Relaxed crystal structures

La2Si3O9 (P63/m), relaxed in r2SCAN0:
{"group": "P6_3/m", "cell": {"a": 6.766, "c": 10.149}, "sites": [["La", "4f", "1/3", "2/3", 0.0247], ["Si", "6h", 0.2719, 0.0364, 0.25], ["O", "6h", 0.0307, 0.7934, 0.25], ["O", "12i", 0.0382, 0.6345, 0.6182]]}

HgSiO3 (P63/m), relaxed in r2SCAN0:
{"group": "P6_3/m", "cell": {"a": 7.351, "c": 11.711}, "sites": [["Hg", "6g", 0.5, 0, 0], ["Si", "6h", 0.5544, 0.9166, 0.25], ["O", "6h", 0.1438, 0.4522, 0.25], ["O", "12i", 0.6702, 0.047, 0.1367]]}

HgSiO3 (R-3), relaxed in r2SCAN0:
{"group": "R-3", "cell": {"a": 17.138, "c": 5.913}, "sites": [["Hg", "18f", 0.4094, 0.4199, 0.1329], ["Si", "18f", 0.1543, 0.1879, 0.0584], ["O", "18f", 0.0645, 0.164, -0.0845], ["O", "18f", 0.2417, 0.2674, -0.0701], ["O", "18f", 0.1433, 0.2258, 0.3004]]}

Lu2Si2O7 (P-31m), relaxed in r2SCAN0:
{"group": "P-31m", "cell": {"a": 5.314, "c": 6.568}, "sites": [["Lu", "2c", "1/3", "2/3", 0], ["Si", "2e", 0, 0, 0.2572], ["O", "6k", 0.292, 0, 0.1758], ["O", "1b", 0, 0, 0.5]]}

Cd2SiO4 (R-3), relaxed in r2SCAN0:
{"group": "R-3", "cell": {"a": 14.774, "c": 9.998}, "sites": [["Cd", "18f", 0.1942, 0.9711, 0.4247], ["Cd", "18f", 0.1829, 0.9773, 0.0889], ["Si", "18f", 0.1943, 0.9812, 0.7507], ["O", "18f", 0.2227, 0.1031, 0.7419], ["O", "18f", 0.3065, 0.9862, 0.7544], ["O", "18f", 0.1285, 0.9333, 0.887], ["O", "18f", 0.1264, 0.9152, 0.6209]]}

HgSi2O5 (Pbcn), relaxed in r2SCAN0:
{"group": "Pbcn", "cell": {"a": 6.131, "b": 4.871, "c": 15.598}, "sites": [["Hg", "4a", 0, 0, 0], ["Si", "8d", 0.102, 0.6243, 0.1571], ["O", "4c", 0, 0.6747, 0.25], ["O", "8d", 0.9365, 0.6983, 0.0814], ["O", "8d", 0.1767, 0.3064, 0.1481]]}

HgSi2O5 (P4/ncc), relaxed in r2SCAN:
{"group": "P4/ncc", "origin": 2, "cell": {"a": 8.108, "c": 16.822}, "sites": [["Hg", "8d", 0, 0, 0], ["Si", "16g", 0.4946, 0.859, 0.1695], ["O", "8f", 0.3948, 0.8948, 0.25], ["O", "16g", 0.6645, 0.9632, 0.1668], ["O", "16g", 0.3833, -0.0904, 0.0931]]}

HgSi2O5 (P21/c), relaxed in r2SCAN0:
{"group": "P2_1/n", "cell": {"a": 8.055, "b": 4.95, "c": 12.702, "beta": 84.05}, "sites": [["Hg", "4e", 0.1423, 0.2486, 0.0246], ["Si", "4e", 0.3569, 0.1354, 0.2679], ["Si", "4e", 0.7086, 0.0357, 0.1868], ["O", "4e", 0.2127, 0.9419, 0.2303], ["O", "4e", 0.4113, 0.061, 0.3817], ["O", "4e", 0.5165, 0.1218, 0.1797], ["O", "4e", 0.8152, 0.0596, 0.0734], ["O", "4e", 0.7893, 0.2295, 0.2699]]}

HgSi2O5 (P21/c), relaxed in r2SCAN:
{"group": "P2_1/c", "cell": {"a": 4.852, "b": 12.531, "c": 9.31, "beta": 121.04}, "sites": [["Hg", "4e", 0.8021, 0.0277, 0.7758], ["Si", "4e", 0.4874, 0.1701, 0.1487], ["Si", "4e", 0.8846, 0.2059, 0.5392], ["O", "4e", 0.3515, 0.0503, 0.0924], ["O", "4e", 0.6096, 0.187, 0.3451], ["O", "4e", 0.2073, 0.2427, 0.5413], ["O", "4e", 0.7738, 0.1944, 0.1116], ["O", "4e", 0.9679, 0.0988, 0.6473]]}

HgSi2O5 (P21/c), relaxed in r2SCAN:
{"group": "P2_1/n", "cell": {"a": 8.181, "b": 4.94, "c": 12.76, "beta": 81.74}, "sites": [["Hg", "4e", 0.1485, 0.2477, 0.0174], ["Si", "4e", 0.3523, 0.1162, 0.2701], ["Si", "4e", 0.71, 0.1246, 0.1881], ["O", "4e", 0.2046, 0.9303, 0.2371], ["O", "4e", 0.394, 0.0649, 0.3878], ["O", "4e", 0.5155, 0.0698, 0.1825], ["O", "4e", 0.8235, 0.0739, 0.0763], ["O", "4e", 0.7677, 0.9409, 0.2821]]}

HgSi2O5 (P-1), relaxed in r2SCAN0:
{"group": "P-1", "cell": {"a": 4.841, "b": 14.666, "c": 15.013, "alpha": 114.95, "beta": 89.89, "gamma": 90.6}, "sites": [["Hg", "2i", 0.0099, 0.3828, 0.3803], ["Hg", "2i", 0.0392, 0.1717, 0.1329], ["Hg", "2i", 0.4698, 0.8556, 0.3351], ["Hg", "2i", 0.4789, 0.6105, 0.1189], ["Si", "2i", 0.118, 0.7717, 0.0916], ["Si", "2i", 0.1418, 0.577, 0.8919], ["Si", "2i", 0.1572, 0.0631, 0.3522], ["Si", "2i", 0.1811, 0.2412, 0.5534], ["Si", "2i", 0.3312, 0.6341, 0.4382], ["Si", "2i", 0.3403, 0.9041, 0.7497], ["Si", "2i", 0.3551, 0.4431, 0.2355], ["Si", "2i", 0.3737, 0.1169, 0.9216], ["O", "2i", 0.131, 0.6883, 0.9789], ["O", "2i", 0.136, 0.7244, 0.4422], ["O", "2i", 0.162, 0.9204, 0.667], ["O", "2i", 0.1694, 0.4531, 0.1501], ["O", "2i", 0.1987, 0.9471, 0.323], ["O", "2i", 0.1948, 0.1882, 0.8843], ["O", "2i", 0.2188, 0.7244, 0.1648], ["O", "2i", 0.218, 0.1297, 0.4676], ["O", "2i", 0.2188, 0.5773, 0.5012], ["O", "2i", 0.2387, 0.8058, 0.7625], ["O", "2i", 0.2565, 0.5014, 0.9341], ["O", "2i", 0.2411, 0.3556, 0.2632], ["O", "2i", 0.274, 0.2438, 0.6565], ["O", "2i", 0.3065, 0.865, 0.0972], ["O", "2i", 0.3027, 0.0006, 0.8536], ["O", "2i", 0.3325, 0.58, 0.8047], ["O", "2i", 0.3423, 0.1057, 0.2867], ["O", "2i", 0.3311, 0.1455, 0.0348], ["O", "2i", 0.3533, 0.552, 0.3261], ["O", "2i", 0.3643, 0.3189, 0.5253]]}

HgSiO3 (I-4), relaxed in r2SCAN0:
{"group": "I-4", "cell": {"a": 12.951, "c": 4.65}, "sites": [["Hg", "8g", 0.2684, 0.9901, 0.7579], ["Si", "8g", 0.2818, 0.187, 0.1169], ["O", "8g", 0.2154, 0.0846, 0.0529], ["O", "8g", 0.4013, 0.1719, 0.0398], ["O", "8g", 0.2309, 0.2872, 0.957]]}

Hg2Si3O8 (P21/c), relaxed in r2SCAN:
{"group": "P2_1/c", "cell": {"a": 11.15, "b": 4.915, "c": 14.942, "beta": 96.38}, "sites": [["Hg", "4e", 0.0817, 0.2477, 0.0571], ["Hg", "4e", 0.5384, 0.7329, 0.3589], ["Si", "4e", 0.0452, 0.1587, 0.3042], ["Si", "4e", 0.3188, 0.1205, 0.3768], ["Si", "4e", 0.2889, 0.6095, 0.4939], ["O", "4e", 0.99, 0.9739, 0.2193], ["O", "4e", -0.0109, 0.0817, 0.3948], ["O", "4e", 0.191, 0.1307, 0.3141], ["O", "4e", 0.4228, 0.0293, 0.3157], ["O", "4e", 0.3112, 0.9235, 0.4639], ["O", "4e", 0.35, 0.4216, 0.4197], ["O", "4e", 0.1451, 0.5569, 0.4869], ["O", "4e", 0.3515, 0.5643, 0.5952]]}

Hg2Si3O8 (P21/c), relaxed in r2SCAN:
{"group": "P2_1/c", "cell": {"a": 14.683, "b": 4.935, "c": 13.997, "beta": 115.96}, "sites": [["Hg", "4e", 0.0921, 0.257, 0.0267], ["Hg", "4e", 0.5344, 0.8459, 0.3614], ["Si", "4e", 0.9436, 0.0328, 0.1866], ["Si", "4e", 0.2068, 0.6566, 0.2317], ["Si", "4e", 0.3384, 0.1587, 0.2574], ["O", "4e", 0.9436, 0.059, 0.0718], ["O", "4e", 0.0328, 0.2241, 0.2697], ["O", "4e", 0.1663, 0.6202, 0.3219], ["O", "4e", 0.1174, 0.5853, 0.117], ["O", "4e", 0.2395, 0.9724, 0.2332], ["O", "4e", 0.3083, 0.474, 0.2623], ["O", "4e", 0.4325, 0.0908, 0.372], ["O", "4e", 0.3667, 0.1077, 0.158]]}
